Relaxed surfaces of Li6O2Te (Pnma)

Miller indices refer to the conventional cell with roughly a = 6.9 Å, b = 6.9 Å, c = 9.8 Å. A slab's termination, or an adsorbate's site, needn't be the most stable one. Unless it was free, the lattice is the bulk crystal's, which may come from another functional.

A (011) slab (48 Li, 16 O and 8 Te atoms), relaxed in r2SCAN with the first 30 atoms held:
72
Lattice="6.8399 0 0 0 11.9404 0 0 0 24.6193" pbc="T T F"
Li 0.985 0.62 10.258
Li 2.435 6.59 10.258
Li 3.759 4.399 10.612
Li 6.501 10.369 10.612
Li 5.228 1.037 10.976
O 0 2.022 11.048
O 1.964 4.879 10.956
Li 5.032 7.007 10.976
O 3.42 7.992 11.048
O 1.456 10.849 10.956
Li 1.612 3.007 11.12
O 5.384 5.135 11.14
Li 1.808 8.978 11.12
O 4.876 11.106 11.14
Li 0.339 5.616 11.483
Li 3.081 11.586 11.483
Li 5.855 3.424 11.838
Li 4.405 9.395 11.838
Li 0.46 1.459 12.781
Li 2.435 4.77 12.801
Li 2.96 7.429 12.781
Li 0.985 10.74 12.801
Li 5.032 5.584 12.964
Li 5.228 11.554 12.964
Te 3.451 2.016 13.18
Te 6.809 7.986 13.18
O 0 0 13.873
O 3.42 5.97 13.873
Te 0.031 3.954 14.567
Te 3.389 9.924 14.567
Li 0.6 5.667 7.33
Li 2.82 11.637 7.33
Li 1.015 2.66 7.376
Li 5.081 3.811 7.402
Li 2.405 8.63 7.376
Li 5.179 9.781 7.402
Te 0.016 0.072 7.539
Te 3.404 6.042 7.539
O 6.826 4.058 8.143
O 3.434 10.028 8.143
Te 3.401 2.031 8.918
Te 0.019 8.001 8.918
Li 1.651 4.418 9.131
Li 1.769 10.388 9.131
Li 6.323 2.576 9.308
Li 5.839 5.275 9.295
Li 3.937 8.546 9.308
Li 4.421 11.245 9.295
Li 1.599 0.389 14.713
Li 1.821 6.359 14.713
Li 5.77 1.245 14.878
Li 3.917 4.425 14.919
Li 4.49 7.216 14.878
Li 6.343 10.395 14.919
Li 2.289 2.645 15.888
Li 1.131 8.616 15.888
Li 3.643 0.428 16.154
Li 6.617 6.398 16.154
O 1.889 0.896 16.477
O 1.531 6.867 16.477
O 5.323 1.023 16.715
O 3.391 3.979 16.674
O 4.937 6.993 16.715
O 0.029 9.95 16.674
Li 1.946 5.091 16.787
Li 1.474 11.061 16.787
Li 0.247 1.525 16.892
Li 3.173 7.495 16.892
Li 4.442 2.563 17.097
Li 5.818 8.533 17.097
Li 4.494 5.315 17.159
Li 5.765 11.285 17.159

A (110) slab (72 Li, 24 O and 12 Te atoms), relaxed in r2SCAN:
108
Lattice="9.7099 0 0 0 9.7506 0 0 0 29.4672" pbc="T T F"
Te 6.056 5.966 7.494
Li 6.631 3.334 7.754
Li 8.039 8.29 7.832
Li 5.52 0.664 7.947
Li 1.251 8.183 7.909
Li 3.84 3.724 7.992
Li 3.503 6.243 8.069
O 7.164 0.053 8.623
O 5.166 2.444 8.634
O 9.569 7.382 8.593
Li 0.789 5.639 8.681
O 2.533 4.843 8.763
Li 8.762 0.482 9.414
Li 8.121 6.48 9.437
Li 6.267 8.49 9.506
Te 3.381 8.716 9.469
Li 6.617 1.579 9.625
Li 5.471 3.964 9.698
Li 1.778 3.502 9.844
Li 3.965 1.686 9.93
Te 8.629 3.534 9.85
Li 0.461 8.039 10.237
Li 5.717 6.254 10.32
Li 3.176 5.475 10.39
Li 1.514 0.836 10.62
O 7.039 7.413 10.896
O 9.637 9.708 11.022
O 2.564 2.307 11.127
O 4.821 4.871 11.173
Li 7.985 8.94 11.439
Li 9.034 1.532 11.914
Li 3.962 3.357 11.862
Li 6.385 4.279 12.034
Li 7.987 6.368 12.099
Li 5.747 8.072 12.09
Te 5.997 1.225 12.345
Te 1.212 6.14 12.368
Li 3.142 1.075 12.503
Li 1.472 3.089 12.5
Li 0.732 8.974 12.575
Li 8.803 3.959 12.701
Li 4.268 5.756 12.716
Li 3.235 8.197 12.928
O 7.407 5.078 13.373
O 9.655 2.47 13.463
O 4.821 7.358 13.53
O 2.227 9.639 13.622
Li 0.821 1.003 14.243
Li 6.423 6.524 14.161
Li 8.082 1.906 14.37
Li 8.839 5.706 14.432
Li 5.398 8.897 14.479
Li 6.501 3.979 14.594
Te 3.567 3.683 14.742
Te 8.422 8.621 14.725
Li 1.646 8.325 14.874
Li 0.543 3.407 14.989
Li 3.984 6.598 15.035
Li 3.227 0.647 15.097
Li 5.676 1.55 15.224
Li 1.568 5.78 15.306
O 7.082 2.665 15.845
O 9.676 4.946 15.937
O 4.8 0.084 16.004
O 2.552 7.226 16.095
Li 8.09 4.107 16.539
Li 9.123 6.548 16.751
Li 3.948 8.345 16.767
Li 5.587 3.33 16.893
Li 7.997 1.478 16.964
Li 6.327 9.215 16.967
Te 1.142 1.328 17.122
Te 6.067 6.164 17.099
Li 0.892 4.232 17.377
Li 3.132 5.936 17.368
Li 1.53 8.025 17.433
Li 4.179 1.021 17.553
Li 8.817 8.947 17.605
Li 3.13 3.364 18.028
O 7.419 0.246 18.34
O 9.676 7.433 18.294
O 4.782 2.596 18.445
O 2.184 4.891 18.571
Li 6.369 1.718 18.847
Li 0.862 6.05 19.147
Li 8.031 6.829 19.077
Li 5.315 4.265 19.23
Li 8.819 0.867 19.537
Te 3.774 8.77 19.617
Li 6.633 8.802 19.624
Li 1.762 0.975 19.842
Li 0.616 8.34 19.77
Te 8.236 3.588 19.998
Li 1.412 3.814 19.961
Li 3.266 5.824 20.03
Li 3.907 2.071 20.053
O 7.388 7.461 20.704
O 0.311 0.109 20.833
O 2.309 2.5 20.844
Li 5.644 6.665 20.786
O 4.714 4.922 20.874
Li 8.358 6.061 21.398
Li 0.665 1.89 21.52
Li 8.694 8.58 21.475
Li 3.184 4.014 21.635
Li 6.106 4.121 21.558
Li 1.776 8.971 21.713
Te 1.201 6.338 21.973

A (001) slab (48 Li, 16 O and 8 Te atoms), relaxed in r2SCAN with the first 40 atoms held:
72
Lattice="6.8399 0 0 0 6.9491 0 0 0 33.6798" pbc="T T F"
Li 3.081 1.737 11.906
Li 0.985 0.173 11.985
Li 0.985 3.301 11.985
Te 3.389 5.212 12.35
Li 5.228 0.515 12.742
Li 5.228 2.96 12.742
Li 6.38 5.212 13.035
O 0 0 13.585
O 0 3.475 13.585
Li 0.46 1.737 14.136
Li 1.612 3.989 14.428
Li 1.612 6.434 14.428
Te 3.451 1.737 14.821
Li 5.855 3.648 15.186
Li 5.855 6.776 15.186
Li 3.759 5.212 15.265
O 1.964 5.212 15.855
O 5.384 5.212 16.17
Li 2.435 3.648 16.84
Li 0.339 5.212 16.761
Li 2.435 6.776 16.84
Te 0.031 1.737 17.205
Li 5.032 3.989 17.597
Li 5.032 6.434 17.597
Li 3.88 1.737 17.89
O 3.42 0 18.44
O 3.42 3.475 18.44
Li 2.96 5.212 18.991
Li 1.808 0.515 19.283
Li 1.808 2.96 19.283
Te 6.809 5.212 19.676
Li 4.405 0.173 20.041
Li 4.405 3.301 20.041
Li 6.501 1.737 20.12
O 1.456 1.737 20.71
O 4.876 1.737 21.025
Li 3.081 1.737 21.616
Li 0.985 0.173 21.695
Li 0.985 3.301 21.695
Te 3.389 5.212 22.059
Te 0.176 1.654 7.387
Li 1.883 6.484 7.485
Li 3.347 1.787 7.972
Li 5.15 6.729 7.993
Li 5.253 3.586 8.111
O 3.364 6.912 8.602
O 3.55 3.406 8.785
Li 3.202 5.139 9.244
Li 1.793 3.034 9.445
Li 1.796 0.511 9.637
Te 6.794 5.236 9.88
Li 4.348 0.256 10.286
Li 6.519 1.733 10.375
Li 4.367 3.236 10.401
O 1.47 1.748 10.997
O 4.891 1.718 11.337
Li 5.201 0.5 22.407
Li 5.201 2.974 22.407
Li 6.436 5.212 22.649
O 6.797 3.484 23.314
O 6.797 6.94 23.314
Li 0.4 1.737 23.735
Li 1.583 4.002 24.261
Li 1.583 6.422 24.261
Te 3.429 1.737 24.579
Li 5.504 3.853 24.674
Li 5.504 6.571 24.674
O 1.872 5.212 25.667
O 5.093 5.212 25.836
Li 3.433 4.155 26.004
Li 3.433 6.268 26.003
Li 0.123 5.212 26.331

A (101) slab (48 Li, 16 O and 8 Te atoms), relaxed in r2SCAN with the first 28 atoms held:
72
Lattice="6.9491 0 0 0 11.8772 0 0 0 24.7243" pbc="T T F"
Li 3.989 4.321 10.337
Li 6.434 4.321 10.337
Li 1.737 0.185 10.477
O 5.212 2.952 10.872
Li 3.648 1.876 11.053
Li 6.776 1.876 11.053
Li 1.737 5.224 11.111
O 0 0 11.17
O 3.475 0 11.17
O 0 5.939 11.17
O 3.475 5.939 11.17
Li 5.212 6.653 11.229
Li 0.173 10.002 11.286
Li 3.301 10.002 11.286
O 1.737 8.925 11.468
Li 5.212 11.692 11.862
Li 0.515 7.556 12.002
Li 2.96 7.556 12.002
Li 5.212 3.147 12.722
Li 3.648 5.197 12.897
Li 6.776 5.197 12.897
Li 0.515 0.239 12.974
Li 2.96 0.239 12.974
Te 1.737 2.962 13.229
Te 5.212 8.936 13.28
Li 1.737 9.476 13.275
O 5.212 4.664 13.849
O 1.737 11.152 14.082
Li 5.212 11.015 7.278
Li 3.526 1.358 7.477
Li 6.897 1.358 7.477
Li 0.4 8.176 7.512
Li 3.075 8.176 7.512
Te 1.737 10.87 7.494
Li 1.737 5.422 7.708
Te 5.212 5.09 7.751
O 5.212 0.761 8.172
O 1.737 7.187 8.411
Li 5.212 2.513 9.017
Te 1.737 2.886 9.049
Te 5.212 8.996 9.147
Li 0.117 6.571 9.39
Li 3.357 6.571 9.39
Li 3.984 11.651 9.378
Li 6.44 11.651 9.378
Li 1.737 8.663 9.637
Li 5.212 6.342 14.663
Te 1.737 6.884 14.791
Li 3.943 3.734 14.956
Li 6.481 3.734 14.956
Li 0.091 10.55 14.984
Li 3.383 10.55 14.984
Te 5.212 1.014 15.051
Li 1.737 0.815 15.165
Li 3.934 8.208 15.984
Li 6.49 8.208 15.984
Li 1.737 4.408 16.299
O 5.212 6.934 16.414
O 0.018 9.868 16.718
O 3.457 9.868 16.718
O 3.494 4.006 16.75
O 6.93 4.006 16.75
Li 3.826 5.812 16.776
Li 6.598 5.812 16.776
Li 1.737 9.257 16.765
O 1.737 0.968 17.026
Li 0.449 2.274 16.985
Li 3.025 2.274 16.985
Li 5.212 3.732 17.218
Li 5.212 9.898 17.173
Li 0.452 11.55 17.205
Li 3.022 11.55 17.205
